Relaxed structures from a DFT study of Si on Hf's site next to a vacancy of O in HfO2 (Pca21)

They can include metastable forms and reference structures, such as a clean host or a free molecule. Learned potentials proposed many of the starting structures, and made any amorphous part.

A periodic cell (Hf47O95Si), relaxed in DD-r2SCAN (21.2% exact exchange):
143
Lattice="-5.2256 -10.0338 5.043 -5.2256 5.0169 -10.086 5.2256 -5.0169 -10.086" pbc="T T T"
Hf -0.211 -1.11 -17.697
O -1.393 -4.817 -16.381
O -1.38 0.216 -16.369
O -3.308 -2.894 -15.816
O -0.697 -2.143 -15.849
Hf -2.407 -6.166 -15.096
Hf 0.172 -3.826 -15.125
Hf -2.436 -1.17 -15.125
Si -4.751 -8.507 -14.827
O -3.836 -5.21 -13.854
O -1.218 -4.815 -13.865
O -3.823 -0.2 -13.863
O -1.208 0.186 -13.868
O -4.494 -7.806 -13.273
O -1.912 -7.149 -13.274
O -4.543 -2.869 -13.318
O 0.699 -2.851 -13.319
O -1.921 -2.16 -13.312
Hf -2.736 -8.856 -12.585
Hf -0.157 -6.175 -12.596
Hf -5.423 -6.13 -12.56
Hf 2.461 -3.871 -12.614
Hf -2.787 -3.839 -12.59
Hf -0.17 -1.171 -12.608
Hf -2.789 1.179 -12.596
O 3.676 -5.014 -11.484
O -3.989 -10.227 -11.401
O -1.394 0.192 -11.352
O -1.381 -9.827 -11.331
O -4.021 -5.194 -11.326
O 1.151 -5.163 -11.341
O -1.425 -4.823 -11.339
O -4.01 -0.202 -11.344
O -3.303 -7.882 -10.778
O -5.903 -7.159 -10.765
O -0.7 -7.16 -10.776
O 1.998 -2.863 -10.785
O -3.318 -2.849 -10.788
O -5.923 -2.159 -10.776
O -0.69 -2.153 -10.798
O -3.269 2.107 -10.744
Hf -2.437 -11.21 -10.083
Hf -5.047 -8.869 -10.081
Hf 0.19 -8.835 -10.1
Hf -2.452 -6.187 -10.073
Hf 2.791 -6.145 -10.08
Hf -5.063 -3.841 -10.055
Hf 0.15 -3.85 -10.078
Hf -2.452 -1.155 -10.085
Hf -5.05 1.175 -10.074
O -3.812 -10.228 -8.833
O -1.205 -9.819 -8.819
O -3.837 -5.214 -8.813
O 1.339 -5.228 -8.827
O -6.456 -4.826 -8.811
O -1.231 -4.821 -8.821
O 3.907 -4.838 -8.789
O -3.835 -0.191 -8.812
O -6.441 0.185 -8.817
O -1.233 0.211 -8.833
O 0.698 -7.9 -8.254
O -7.127 -7.18 -8.271
O -1.923 -7.187 -8.26
O 3.314 -7.207 -8.258
O -4.528 -2.865 -8.256
O 0.731 -2.827 -8.312
O -1.916 -2.165 -8.287
O -4.516 2.217 -8.289
O -1.868 -12.195 -8.243
O -4.508 -7.9 -8.238
O -7.154 -2.161 -8.229
Hf -0.113 -11.172 -7.671
Hf 2.459 -8.86 -7.552
Hf -5.39 -6.186 -7.56
Hf -0.174 -6.197 -7.565
Hf -2.777 -3.854 -7.55
Hf 2.452 -3.879 -7.586
Hf -0.192 -1.17 -7.567
Hf -2.794 1.192 -7.567
Hf -2.773 -8.89 -7.533
Hf -8.033 -3.906 -7.54
Hf -5.4 -1.174 -7.548
O -9.069 -5.376 -6.427
O 1.21 -10.31 -6.29
O -4.026 -10.228 -6.298
O -1.374 -10.111 -6.272
O -3.982 -5.235 -6.296
O 1.226 -5.229 -6.301
O -6.565 -4.788 -6.293
O -1.383 -4.849 -6.299
O -4.016 -0.173 -6.304
O -1.397 0.2 -6.324
O -0.722 -7.256 -5.779
O -3.319 -2.858 -5.763
O -0.701 -2.173 -5.791
O -3.287 -7.921 -5.721
O -5.927 -7.152 -5.745
O 1.919 -2.871 -5.74
O -5.924 -2.145 -5.72
O -3.296 2.156 -5.728
O -8.538 -2.928 -5.561
Hf -5.087 -8.849 -5.054
Hf -7.699 -6.15 -5.068
Hf 0.181 -8.897 -5.027
Hf -2.437 -6.195 -5.034
Hf -5.044 -3.853 -5.037
Hf 0.18 -3.838 -5.024
Hf -2.435 -1.169 -5.042
Hf -2.544 -11.215 -4.935
O -9.145 -4.97 -3.931
O -3.862 -10.206 -3.786
O -1.242 -9.824 -3.773
O -3.827 -5.208 -3.783
O -1.203 -4.854 -3.789
O -6.455 -4.811 -3.774
O -3.83 -0.207 -3.783
O -1.211 0.195 -3.824
O -1.894 -2.207 -3.299
O -1.919 -12.16 -3.177
O -4.552 -7.87 -3.225
O -1.923 -7.168 -3.212
O -7.182 -7.114 -3.188
O -4.536 -2.864 -3.213
O 0.702 -2.86 -3.219
Hf -2.799 -8.839 -2.506
Hf -5.396 -6.174 -2.513
Hf -0.163 -6.183 -2.512
Hf -2.769 -3.839 -2.517
Hf -0.174 -1.137 -2.468
O -4.017 -10.228 -1.287
O -4.003 -5.208 -1.256
O -1.394 -4.833 -1.26
O -1.41 -9.826 -1.246
O -3.312 -7.869 -0.71
O -5.908 -7.153 -0.681
O -3.314 -2.841 -0.721
O -0.689 -2.183 -0.693
Hf -2.455 -11.215 0.006
Hf -5.058 -8.88 -0.01
Hf -2.428 -6.195 0.01
O -3.833 -10.198 1.203
O -3.832 -5.212 1.254
O -4.51 -7.881 1.836

A periodic cell (Hf47O95Si, charge +2), relaxed in r2SCAN:
143
Lattice="-5.2462 -10.0603 5.0588 -5.2462 5.0301 -10.1176 5.2462 -5.0301 -10.1176" pbc="T T T"
Hf -0.103 -1.14 -17.75
O -1.398 0.19 -16.539
O -1.36 -4.804 -16.423
O -3.309 -2.908 -15.89
O -0.686 -2.146 -15.914
Hf 0.206 -3.804 -15.187
Hf -2.441 -1.168 -15.21
Hf -2.371 -6.032 -15.058
O -1.219 0.188 -13.957
O -1.2 -4.819 -13.906
O -3.835 -0.202 -13.918
O -3.814 -5.179 -13.837
O -4.45 -7.869 -13.729
O -1.902 -7.21 -13.39
O -4.553 -2.844 -13.365
O 0.7 -2.833 -13.384
O -1.922 -2.154 -13.381
Hf -0.171 -1.154 -12.654
Hf -2.811 1.18 -12.671
Hf -2.759 -8.925 -12.648
Hf -5.385 -6.199 -12.63
Hf -0.158 -6.214 -12.609
Hf 2.441 -3.854 -12.644
Hf -2.803 -3.787 -12.583
O 3.682 -4.996 -11.52
O -1.41 -9.879 -11.364
O 1.139 -5.198 -11.357
O -1.448 -4.849 -11.374
O -4.022 -0.146 -11.375
O -1.41 0.219 -11.395
O -4.035 -10.225 -11.331
O -4.061 -5.19 -11.346
O -3.393 -7.82 -10.968
O -5.969 -7.218 -10.865
O -0.721 -2.175 -10.866
O -3.376 2.309 -10.917
O -0.726 -7.219 -10.834
O 1.925 -2.864 -10.824
O -3.353 -2.829 -10.813
O -5.952 -2.151 -10.822
Hf -2.445 -11.232 -10.089
Hf -5.072 -8.877 -10.103
Hf 0.174 -8.88 -10.099
Hf -2.474 -6.2 -10.111
Hf 2.778 -6.187 -10.146
Hf -5.096 -3.843 -10.094
Hf 0.151 -3.841 -10.102
Hf -2.44 -1.152 -10.117
Hf -5.077 1.184 -10.115
O 4.249 -4.693 -9.084
O -3.842 -0.204 -8.855
O -1.202 0.17 -8.859
O -3.814 -10.236 -8.828
O -1.187 -9.875 -8.83
O -3.842 -5.216 -8.829
O 1.471 -5.185 -8.843
O -6.487 -4.833 -8.835
O -1.203 -4.848 -8.843
O -6.459 0.198 -8.842
O -1.889 -12.233 -8.283
O -4.508 -7.884 -8.313
O 0.745 -7.869 -8.305
O -7.129 -7.231 -8.34
O -1.907 -7.227 -8.324
O 3.368 -7.133 -8.319
O -4.571 -2.864 -8.278
O 0.706 -2.841 -8.305
O -7.189 -2.173 -8.313
O -1.922 -2.177 -8.311
O -4.524 2.146 -8.302
Hf -0.143 -11.252 -7.586
Hf -2.765 -8.902 -7.555
Hf 2.494 -8.839 -7.597
Hf -5.423 -6.227 -7.566
Hf -0.173 -6.203 -7.582
Hf -8.019 -3.873 -7.621
Hf -2.807 -3.849 -7.573
Hf 2.439 -3.82 -7.57
Hf -5.44 -1.172 -7.59
Hf -0.173 -1.174 -7.565
Hf -2.791 1.141 -7.588
O 1.281 -10.403 -6.254
O -4.024 -10.268 -6.3
O -1.367 -9.969 -6.293
O -4.072 -5.216 -6.3
O 1.206 -5.233 -6.318
O -6.764 -4.909 -6.311
O -1.438 -4.86 -6.313
O -4.045 -0.214 -6.314
O -1.409 0.191 -6.332
O -9.366 -4.312 -5.964
O -3.303 -7.915 -5.765
O -5.918 -7.213 -5.751
O -0.703 -7.24 -5.791
O 1.904 -2.868 -5.778
O -3.407 -2.83 -5.781
O -6.233 -2.296 -5.843
O -0.74 -2.195 -5.795
O -3.301 2.17 -5.783
O -0.657 -12.433 -5.704
Hf -5.096 -3.858 -5.05
Hf -2.463 -1.158 -5.071
Hf -2.453 -11.268 -5.021
Hf -5.059 -8.902 -5.044
Hf 0.185 -8.898 -5.036
Hf -2.457 -6.22 -5.044
Hf 0.151 -3.867 -5.049
Si 0.032 -13.704 -4.883
Hf -7.661 -6.239 -4.945
O -3.804 -10.272 -3.76
O -1.174 -9.89 -3.77
O -3.834 -5.231 -3.782
O -6.417 -4.851 -3.762
O -1.221 -4.852 -3.786
O -3.837 -0.194 -3.782
O -1.209 0.192 -3.835
O -8.969 -5.36 -3.64
O -4.536 -2.851 -3.271
O 0.687 -2.869 -3.263
O -1.894 -2.192 -3.284
O -1.875 -12.233 -3.219
O -4.513 -7.912 -3.227
O -7.088 -7.268 -3.238
O -1.909 -7.208 -3.237
Hf -2.771 -8.89 -2.507
Hf -5.376 -6.228 -2.503
Hf -0.165 -6.19 -2.518
Hf -2.795 -3.87 -2.534
Hf -0.267 -1.192 -2.523
O -1.399 -9.892 -1.254
O -1.409 -4.817 -1.253
O -4.034 -10.267 -1.191
O -4.022 -5.215 -1.243
O -3.309 -7.9 -0.706
O -5.93 -7.196 -0.691
O -3.334 -2.835 -0.748
O -0.677 -2.149 -0.71
Hf -2.454 -11.253 0.015
Hf -5.079 -8.872 0.02
Hf -2.462 -6.196 0.003
O -3.825 -5.197 1.3
O -3.836 -10.305 1.434
O -4.489 -7.861 1.797

A periodic cell (Hf47O95Si, charge +1, net moment 1 μB), relaxed in r2SCAN:
143
Lattice="-5.2462 -10.0603 5.0588 -5.2462 5.0301 -10.1176 5.2462 -5.0301 -10.1176" pbc="T T T"
Hf -0.138 -1.068 -17.866
O -1.38 0.215 -16.587
O -1.414 -4.828 -16.434
O -0.69 -2.14 -15.956
Hf -2.456 -6.179 -15.156
Hf 0.139 -3.823 -15.196
Hf -2.425 -1.16 -15.237
Si -4.945 -8.69 -15.079
O -1.219 0.198 -13.977
O -3.827 -5.222 -13.887
O -1.217 -4.833 -13.91
O -3.832 -0.208 -13.922
O -4.593 -7.93 -13.503
O -1.915 -7.195 -13.355
O -4.544 -2.864 -13.351
O 0.698 -2.859 -13.356
O -1.909 -2.165 -13.402
Hf -2.761 -8.902 -12.68
Hf 2.408 -3.836 -12.667
Hf -0.185 -1.152 -12.667
Hf -2.808 1.168 -12.682
Hf -5.393 -6.219 -12.634
Hf -0.173 -6.198 -12.645
Hf -2.79 -3.836 -12.637
O -4.017 -10.254 -11.446
O -1.404 -9.863 -11.366
O -4.033 -5.211 -11.367
O 1.215 -5.218 -11.379
O -1.409 -4.832 -11.375
O -4.031 -0.154 -11.376
O -1.416 0.201 -11.399
O -3.35 -7.864 -10.913
O -3.394 2.285 -10.931
O -5.951 -7.198 -10.83
O -0.703 -7.191 -10.826
O 1.953 -2.913 -10.819
O -3.331 -2.842 -10.833
O -5.953 -2.156 -10.796
O -0.7 -2.161 -10.846
Hf -5.057 -8.886 -10.153
Hf -2.445 -11.237 -10.115
Hf 0.166 -8.879 -10.1
Hf -2.46 -6.203 -10.116
Hf 2.752 -6.19 -10.148
Hf -5.09 -3.864 -10.096
Hf 0.153 -3.853 -10.114
Hf -2.455 -1.169 -10.111
Hf -5.088 1.191 -10.123
O 4.218 -4.709 -9.248
O -3.838 -10.246 -8.88
O -3.847 -0.166 -8.859
O -1.201 -9.869 -8.825
O -3.835 -5.223 -8.836
O 1.438 -5.181 -8.847
O -6.461 -4.835 -8.821
O -1.212 -4.836 -8.843
O -6.459 0.221 -8.839
O -1.214 0.196 -8.833
O -4.493 2.232 -8.355
O -1.928 -12.206 -8.269
O -4.528 -7.895 -8.321
O 0.726 -7.859 -8.307
O -7.152 -7.223 -8.321
O -1.917 -7.218 -8.315
O 3.344 -7.109 -8.319
O -4.551 -2.852 -8.296
O 0.68 -2.836 -8.311
O -1.934 -2.16 -8.295
O -7.212 -2.164 -8.246
Hf -0.158 -11.243 -7.561
Hf -2.785 -8.907 -7.579
Hf 2.47 -8.84 -7.586
Hf -5.439 -6.221 -7.579
Hf -0.178 -6.199 -7.581
Hf -2.81 -3.852 -7.576
Hf 2.423 -3.801 -7.585
Hf -5.438 -1.177 -7.585
Hf -0.18 -1.166 -7.56
Hf -2.806 1.146 -7.552
Hf -8.144 -3.82 -7.478
O -4.023 -10.284 -6.331
O 1.219 -10.26 -6.302
O -1.398 -9.965 -6.288
O -4.091 -5.208 -6.304
O 1.211 -5.216 -6.325
O -6.82 -4.926 -6.286
O -1.438 -4.854 -6.31
O -4.058 -0.186 -6.326
O -1.418 0.193 -6.267
O -3.311 -7.914 -5.777
O 1.924 -7.889 -5.77
O -0.71 -7.225 -5.789
O -3.346 -2.851 -5.764
O 1.916 -2.859 -5.775
O -5.998 -2.206 -5.79
O -0.717 -2.175 -5.77
O -3.321 2.159 -5.75
O -0.648 -12.468 -5.703
O -5.926 -7.236 -5.75
O -8.645 -2.883 -5.613
Hf -5.048 -8.927 -5.054
Hf -2.426 -11.299 -5.025
Hf 0.174 -8.89 -5.038
Hf -2.459 -6.221 -5.043
Hf -5.09 -3.852 -5.031
Hf 0.158 -3.863 -5.048
Hf -2.469 -1.186 -5.03
Hf -7.642 -6.3 -4.944
O -9.033 -5.159 -3.894
O -3.817 -10.275 -3.788
O -1.186 -9.891 -3.775
O -3.816 -5.23 -3.773
O -6.408 -4.865 -3.754
O -1.207 -4.857 -3.781
O -3.857 -0.19 -3.797
O -1.23 0.235 -3.669
O 0.694 -2.863 -3.262
O -1.915 -2.182 -3.259
O -1.929 -12.199 -3.195
O -4.524 -7.908 -3.246
O -7.13 -7.222 -3.186
O -1.906 -7.218 -3.241
O -4.538 -2.859 -3.247
Hf -2.781 -8.903 -2.517
Hf -5.363 -6.223 -2.488
Hf -0.164 -6.207 -2.51
Hf -2.784 -3.864 -2.52
Hf -0.192 -1.185 -2.482
O -4.035 -10.256 -1.22
O -1.402 -9.869 -1.246
O -4.022 -5.223 -1.235
O -1.41 -4.831 -1.246
O -3.331 -7.891 -0.721
O -5.94 -7.205 -0.687
O -3.332 -2.862 -0.72
O -0.738 -2.126 -0.717
Hf -2.449 -11.219 0.033
Hf -5.073 -8.886 0.042
Hf -2.469 -6.211 0.031
O -3.831 -5.189 1.293
O -3.831 -10.264 1.367
O -4.525 -7.825 1.758
O -4.614 -9.799 3.823

A periodic cell (Hf47O95Si), relaxed in r2SCAN:
143
Lattice="-5.2462 -10.0603 5.0588 -5.2462 5.0301 -10.1176 5.2462 -5.0301 -10.1176" pbc="T T T"
Hf -0.21 -1.114 -17.754
O -1.403 -4.827 -16.431
O -1.389 0.218 -16.421
O -3.32 -2.901 -15.865
O -0.698 -2.149 -15.897
Hf 0.172 -3.837 -15.175
Hf -2.445 -1.173 -15.176
Hf -2.417 -6.184 -15.146
Si -4.777 -8.535 -14.873
O -3.847 -5.226 -13.895
O -1.218 -4.827 -13.907
O -3.833 -0.202 -13.904
O -1.209 0.189 -13.911
O -4.562 -2.876 -13.36
O 0.7 -2.858 -13.359
O -1.93 -2.166 -13.354
O -4.515 -7.828 -13.31
O -1.921 -7.17 -13.315
Hf 2.471 -3.88 -12.657
Hf -0.171 -1.174 -12.65
Hf -2.747 -8.881 -12.626
Hf -0.158 -6.191 -12.639
Hf -5.445 -6.145 -12.602
Hf -2.798 -3.849 -12.632
Hf -2.801 1.182 -12.638
O 3.69 -5.022 -11.517
O -4.009 -10.256 -11.433
O -1.391 -9.852 -11.364
O -4.042 -5.21 -11.359
O 1.153 -5.179 -11.374
O -1.435 -4.833 -11.373
O -4.03 -0.205 -11.377
O -1.405 0.193 -11.386
O -3.313 -7.902 -10.81
O -5.925 -7.179 -10.799
O -0.7 -7.179 -10.809
O -3.329 -2.856 -10.821
O 2.01 -2.871 -10.819
O -5.945 -2.166 -10.81
O -0.691 -2.159 -10.831
O -3.281 2.113 -10.778
Hf -2.445 -11.24 -10.116
Hf -5.065 -8.893 -10.116
Hf 0.192 -8.857 -10.134
Hf -2.461 -6.203 -10.106
Hf 2.801 -6.162 -10.114
Hf -5.083 -3.85 -10.088
Hf 0.151 -3.859 -10.111
Hf -2.462 -1.158 -10.119
Hf -5.069 1.178 -10.108
O -3.822 -10.256 -8.858
O 1.349 -5.244 -8.853
O -1.234 0.213 -8.858
O -1.206 -9.84 -8.846
O -3.847 -5.229 -8.839
O -6.477 -4.837 -8.836
O -1.231 -4.831 -8.847
O 3.93 -4.847 -8.821
O -3.846 -0.194 -8.838
O -6.462 0.188 -8.843
O -1.877 -12.227 -8.27
O -4.527 -7.919 -8.264
O 0.7 -7.918 -8.281
O -7.158 -7.199 -8.296
O -1.932 -7.205 -8.284
O 3.326 -7.225 -8.282
O -4.548 -2.872 -8.282
O 0.731 -2.835 -8.336
O -7.183 -2.167 -8.255
O -1.926 -2.171 -8.312
O -4.536 2.221 -8.313
Hf -0.115 -11.199 -7.696
Hf -2.784 -8.913 -7.559
Hf 2.468 -8.883 -7.578
Hf -5.412 -6.202 -7.587
Hf -0.175 -6.212 -7.591
Hf -8.067 -3.915 -7.566
Hf -2.789 -3.864 -7.576
Hf 2.462 -3.89 -7.613
Hf -5.423 -1.177 -7.574
Hf -0.194 -1.174 -7.593
Hf -2.806 1.195 -7.593
O -9.111 -5.391 -6.443
O -4.047 -10.256 -6.316
O 1.209 -10.339 -6.307
O -1.384 -10.135 -6.292
O -4.002 -5.251 -6.314
O 1.227 -5.245 -6.319
O -1.392 -4.86 -6.317
O -6.596 -4.798 -6.31
O -4.037 -0.175 -6.322
O -1.408 0.201 -6.341
O -0.722 -7.275 -5.796
O -5.949 -7.172 -5.764
O -3.33 -2.865 -5.78
O 1.929 -2.877 -5.758
O -0.702 -2.18 -5.808
O -3.297 -7.941 -5.738
O -5.947 -2.152 -5.737
O -3.309 2.162 -5.746
O -8.576 -2.932 -5.582
Hf -5.107 -8.872 -5.072
Hf -7.728 -6.167 -5.087
Hf -2.446 -6.211 -5.052
Hf -5.063 -3.864 -5.055
Hf -2.445 -1.173 -5.059
Hf -2.553 -11.243 -4.953
Hf 0.183 -8.92 -5.045
Hf 0.182 -3.848 -5.042
O -9.175 -4.992 -3.936
O -3.874 -10.234 -3.796
O -1.243 -9.846 -3.783
O -3.837 -5.223 -3.793
O -1.203 -4.865 -3.8
O -6.475 -4.823 -3.784
O -3.84 -0.21 -3.793
O -1.21 0.196 -3.833
O -1.904 -2.213 -3.308
O -1.926 -12.195 -3.19
O -4.572 -7.889 -3.235
O -1.932 -7.187 -3.221
O -7.212 -7.135 -3.199
O -4.555 -2.871 -3.223
O 0.703 -2.866 -3.228
Hf -2.811 -8.861 -2.516
Hf -5.418 -6.19 -2.523
Hf -0.163 -6.199 -2.523
Hf -2.781 -3.85 -2.528
Hf -0.174 -1.139 -2.477
O -4.037 -10.257 -1.29
O -4.023 -5.224 -1.258
O -1.404 -4.843 -1.262
O -1.42 -9.851 -1.248
O -3.323 -7.889 -0.712
O -5.93 -7.173 -0.683
O -3.325 -2.848 -0.723
O -0.689 -2.188 -0.693
Hf -2.464 -11.245 0.004
Hf -5.078 -8.904 -0.012
Hf -2.437 -6.211 0.008
O -3.843 -10.225 1.208
O -3.842 -5.226 1.26
O -4.532 -7.902 1.845
